Relaxed structures: Fm-3m TbTe(100) on P4mm PbTiO3(210)

2 cells of TbTe(100) on 1 of PbTiO3(210), with [011] along [001]; the film is strained by +0.2% and −4.9% in the plane and +0.6% along its normal. The learned potential PET-MAD placed the film on the substrate, for up to three pairs of terminations. DFT then relaxed up to 6 Å on each side of the interface, with the rest of the substrate held and the rest of the film rigid, and the same atoms of each slab alone.

The strained slab of Fm-3m TbTe(100) alone (8 Tb and 8 Te atoms), relaxed in r2SCAN+rVV10:
16
Lattice="4.1329 0 0 0 8.7102 0 0 0 24" pbc="T T F"
Te 2.289 0.527 6.903
Te 2.289 4.882 6.904
Tb 0.222 2.704 7.692
Tb 0.222 7.06 7.694
Tb 2.288 0.526 10.044
Tb 2.288 4.883 10.046
Te 0.221 2.704 10.725
Te 0.221 7.06 10.727
Te 2.287 0.529 13.315
Te 2.287 4.884 13.315
Tb 0.219 2.703 14.011
Tb 0.219 7.059 14.011
Tb 2.285 0.529 16.33
Tb 2.285 4.884 16.33
Te 0.219 2.707 17.122
Te 0.219 7.062 17.122

The interface (33 O, 11 Pb, 8 Tb, 8 Te and 11 Ti atoms), relaxed in r2SCAN+rVV10:
71
Lattice="4.1329 0 0 0 8.7102 0 0 0 44.8" pbc="T T F"
O 0.549 2.516 6.844
O 2.388 7.176 7.236
Ti 2.258 2.722 7.301
Pb 0.102 8.415 7.888
O 2.443 4.346 7.975
O 2.506 1.66 8.722
Ti 2.212 6.16 8.68
O 0.398 6.185 8.88
Pb 0.036 3.622 9.832
O 2.563 7.834 9.775
O 0.466 0.871 10.537
Ti 2.231 0.823 10.578
O 2.557 5.187 10.596
O 2.568 2.607 11.413
Pb 0.001 6.95 11.405
O 2.542 0 12.316
O 0.443 4.355 12.316
Ti 2.231 4.355 12.316
Pb 0.016 1.742 13.187
O 2.542 6.097 13.187
O 2.542 3.484 14.058
O 0.443 7.839 14.058
Ti 2.231 7.839 14.058
O 2.542 0.871 14.929
Pb 0.016 5.226 14.929
O 0.443 2.613 15.8
Ti 2.231 2.613 15.8
O 2.542 6.968 15.8
Pb 0.016 0 16.671
O 2.542 4.355 16.671
O 2.542 1.742 17.542
O 0.443 6.097 17.542
Ti 2.231 6.097 17.542
Pb 0.016 3.484 18.413
O 2.542 7.839 18.413
O 0.443 0.871 19.284
Ti 2.231 0.871 19.284
O 2.542 5.226 19.284
O 2.541 2.616 20.185
Pb 0.01 6.974 20.168
O 2.563 0.008 20.999
O 0.453 4.356 21.037
Ti 2.215 4.38 21.005
Pb 0.044 1.647 21.84
O 2.58 6.085 21.864
O 0.44 7.837 22.77
Ti 2.238 7.772 22.802
O 2.497 3.567 22.851
O 2.57 0.848 23.62
Pb 4.002 5.27 23.847
Ti 2.194 2.587 24.369
O 2.561 6.936 24.42
O 0.433 2.38 24.506
Pb 4.068 8.681 25.339
O 2.567 3.882 25.692
Tb 2.557 4.103 27.744
Te 0.485 6.349 27.818
Te 0.491 1.898 28.038
Tb 2.54 8.455 28.588
Tb 0.483 6.323 30.938
Tb 0.485 1.842 31.061
Te 2.551 4.097 31.256
Te 2.553 8.419 31.602
Te 0.491 1.907 34.169
Te 0.491 6.262 34.169
Tb 2.557 4.081 34.865
Tb 2.557 8.436 34.865
Tb 0.49 1.907 37.185
Tb 0.49 6.262 37.185
Te 2.557 4.085 37.976
Te 2.557 8.44 37.976
